Relaxed structures: Fm-3m BaSe(100) on P-3m1 HfS2(0001)

5 cells of BaSe(100) on 9 of HfS2(0001), with [001] along [1-100]; the film is strained by −1.1% and −4.9% in the plane and +1.1% along its normal. The learned potential PET-MAD placed the film on the substrate, for up to three pairs of terminations. DFT then relaxed up to 6 Å on each side of the interface, with the rest of the substrate held and the rest of the film rigid, and the same atoms of each slab alone.

The interface (30 Ba, 36 Hf, 72 S and 30 Se atoms), relaxed in r2SCAN+rVV10:
168
Lattice="0 6.287 0 -16.3342 -3.1435 0 0 0 53.76" pbc="T T F"
S -14.521 -2.104 6.71
S -12.706 1.04 6.71
S -9.076 1.04 6.71
S -5.446 1.04 6.71
S -1.817 1.04 6.71
S -10.891 4.183 6.71
S -7.261 4.183 6.71
S -3.632 4.183 6.71
S -0.002 4.183 6.71
Hf -14.525 -0.014 8.145
Hf -10.895 -0.014 8.145
Hf -7.265 -0.014 8.145
Hf -3.635 -0.014 8.145
Hf -12.71 3.13 8.145
Hf -9.08 3.13 8.145
Hf -5.45 3.13 8.145
Hf -1.82 3.13 8.145
Hf -0.005 6.273 8.145
S -12.708 -1.055 9.58
S -9.078 -1.055 9.58
S -14.523 2.088 9.58
S -10.893 2.088 9.58
S -7.263 2.088 9.58
S -3.633 2.088 9.58
S -0.003 2.088 9.58
S -5.448 5.232 9.58
S -1.818 5.232 9.58
S -14.519 -2.096 12.591
S -10.889 -2.096 12.591
S -12.704 1.048 12.591
S -9.075 1.048 12.591
S -5.445 1.048 12.591
S -1.815 1.048 12.591
S -7.26 4.191 12.591
S -3.63 4.191 12.591
S 0 4.191 12.591
Hf -14.519 0 14.027
Hf -10.889 0 14.027
Hf -7.26 0 14.027
Hf -3.63 0 14.027
Hf 0 0 14.027
Hf -12.704 3.143 14.027
Hf -9.075 3.143 14.027
Hf -5.445 3.143 14.027
Hf -1.815 3.144 14.027
S -12.704 -1.048 15.463
S -9.075 -1.048 15.463
S -5.445 -1.048 15.463
S -14.519 2.096 15.463
S -10.889 2.096 15.463
S -7.26 2.096 15.463
S -3.63 2.096 15.463
S 0 2.096 15.463
S -1.815 5.239 15.463
S -14.519 -2.096 18.476
S -10.889 -2.096 18.476
S -12.704 1.048 18.476
S -9.075 1.048 18.476
S -5.445 1.048 18.476
S -1.815 1.048 18.476
S -7.26 4.191 18.476
S -3.63 4.191 18.476
S 0 4.191 18.476
Hf -14.519 0 19.912
Hf -10.889 0 19.912
Hf -7.26 0 19.912
Hf -3.63 0 19.912
Hf 0 0 19.912
Hf -12.704 3.143 19.912
Hf -9.075 3.143 19.912
Hf -5.445 3.143 19.912
Hf -1.815 3.144 19.912
S -12.704 -1.048 21.348
S -9.075 -1.048 21.348
S -5.445 -1.048 21.348
S -14.519 2.096 21.348
S -10.889 2.096 21.348
S -7.26 2.096 21.348
S -3.63 2.096 21.348
S 0 2.096 21.348
S -1.815 5.239 21.348
S -14.525 -2.112 24.343
S -12.701 1.032 24.343
S -9.078 1.048 24.347
S -5.446 1.034 24.34
S -1.813 1.048 24.348
S -10.885 4.183 24.348
S -7.266 4.175 24.349
S -3.625 4.175 24.349
S -0.006 4.183 24.349
Hf -14.521 -0.013 25.77
Hf -10.89 -0.012 25.777
Hf -7.261 -0.012 25.771
Hf -3.631 -0.011 25.771
Hf -12.705 3.13 25.77
Hf -9.076 3.13 25.783
Hf -5.446 3.129 25.775
Hf -1.815 3.13 25.784
Hf -0.001 6.275 25.778
S -16.332 -1.059 27.239
S -12.714 -1.059 27.23
S -9.075 -1.057 27.226
S -14.511 2.084 27.231
S -10.894 2.084 27.239
S -7.254 2.08 27.243
S -3.638 2.081 27.243
S -5.446 5.232 27.224
S -1.817 5.231 27.227
Ba -15.261 0.562 30.31
Ba -8.726 0.584 30.288
Ba -2.195 0.583 30.292
Ba -11.994 3.705 30.312
Ba -5.46 3.694 30.324
Se -15.255 -2.577 30.465
Se -12 0.565 30.464
Se -5.46 0.559 30.465
Se -8.724 3.724 30.468
Se -2.197 3.723 30.468
Ba -15.262 -2.577 33.695
Se -15.26 0.566 33.672
Ba -11.993 0.566 33.695
Se -8.727 0.572 33.665
Ba -5.461 0.563 33.694
Se -2.194 0.571 33.665
Se -11.995 3.709 33.673
Ba -8.728 3.715 33.697
Se -5.46 3.706 33.677
Ba -2.192 3.715 33.697
Se -15.261 -2.576 37.026
Ba -15.261 0.567 37.026
Se -11.994 0.567 37.026
Ba -8.728 0.567 37.026
Se -5.461 0.567 37.026
Ba -2.194 0.567 37.026
Ba -11.994 3.711 37.026
Se -8.728 3.711 37.026
Ba -5.461 3.711 37.026
Se -2.194 3.711 37.026
Ba -15.261 -2.576 40.369
Se -15.261 0.567 40.369
Ba -11.994 0.567 40.369
Se -8.728 0.567 40.369
Ba -5.461 0.567 40.369
Se -2.194 0.567 40.369
Se -11.994 3.711 40.369
Ba -8.728 3.711 40.369
Se -5.461 3.711 40.369
Ba -2.194 3.711 40.369
Se -15.258 -2.571 43.714
Ba -15.257 0.571 43.715
Se -11.991 0.572 43.714
Ba -8.723 0.57 43.715
Se -5.457 0.572 43.714
Ba -2.189 0.571 43.715
Ba -11.99 3.714 43.715
Se -8.724 3.716 43.714
Ba -5.456 3.714 43.715
Se -2.191 3.716 43.714
Ba -15.257 -2.572 46.99
Se -15.256 0.572 47.005
Ba -11.991 0.571 46.99
Se -8.722 0.572 47.005
Ba -5.457 0.571 46.99
Se -2.188 0.572 47.005
Se -11.989 3.716 47.005
Ba -8.724 3.715 46.99
Se -5.455 3.716 47.005
Ba -2.19 3.715 46.99

The strained slab of Fm-3m BaSe(100) alone (30 Ba and 30 Se atoms), relaxed in r2SCAN+rVV10:
60
Lattice="0 6.287 0 -16.3342 -3.1435 0 0 0 30.24" pbc="T T F"
Se -15.256 -2.582 6.813
Ba -15.258 0.561 6.829
Se -11.989 0.561 6.813
Ba -8.724 0.561 6.829
Se -5.456 0.561 6.813
Ba -2.191 0.561 6.829
Ba -11.991 3.704 6.829
Se -8.723 3.705 6.813
Ba -5.457 3.704 6.829
Se -2.189 3.705 6.813
Ba -15.261 -2.583 10.102
Se -15.26 0.561 10.104
Ba -11.994 0.56 10.102
Se -8.727 0.561 10.104
Ba -5.46 0.56 10.102
Se -2.193 0.561 10.104
Se -11.993 3.704 10.104
Ba -8.727 3.704 10.102
Se -5.46 3.704 10.104
Ba -2.193 3.704 10.102
Se -15.262 -2.586 13.448
Ba -15.262 0.557 13.448
Se -11.995 0.557 13.448
Ba -8.729 0.557 13.448
Se -5.462 0.557 13.448
Ba -2.195 0.557 13.448
Ba -11.995 3.701 13.448
Se -8.729 3.701 13.448
Ba -5.462 3.701 13.448
Se -2.195 3.701 13.448
Ba -15.262 -2.586 16.79
Se -15.262 0.557 16.79
Ba -11.995 0.557 16.79
Se -8.729 0.557 16.79
Ba -5.462 0.557 16.79
Se -2.195 0.557 16.79
Se -11.995 3.701 16.79
Ba -8.729 3.701 16.79
Se -5.462 3.701 16.79
Ba -2.195 3.701 16.79
Se -15.259 -2.581 20.135
Ba -15.258 0.56 20.137
Se -11.992 0.562 20.135
Ba -8.724 0.56 20.137
Se -5.458 0.562 20.135
Ba -2.19 0.56 20.137
Ba -11.991 3.704 20.137
Se -8.725 3.706 20.135
Ba -5.457 3.704 20.137
Se -2.191 3.706 20.135
Ba -15.258 -2.582 23.411
Se -15.257 0.562 23.427
Ba -11.991 0.561 23.411
Se -8.723 0.562 23.427
Ba -5.458 0.561 23.411
Se -2.189 0.562 23.427
Se -11.99 3.706 23.427
Ba -8.725 3.705 23.411
Se -5.456 3.706 23.427
Ba -2.191 3.705 23.411
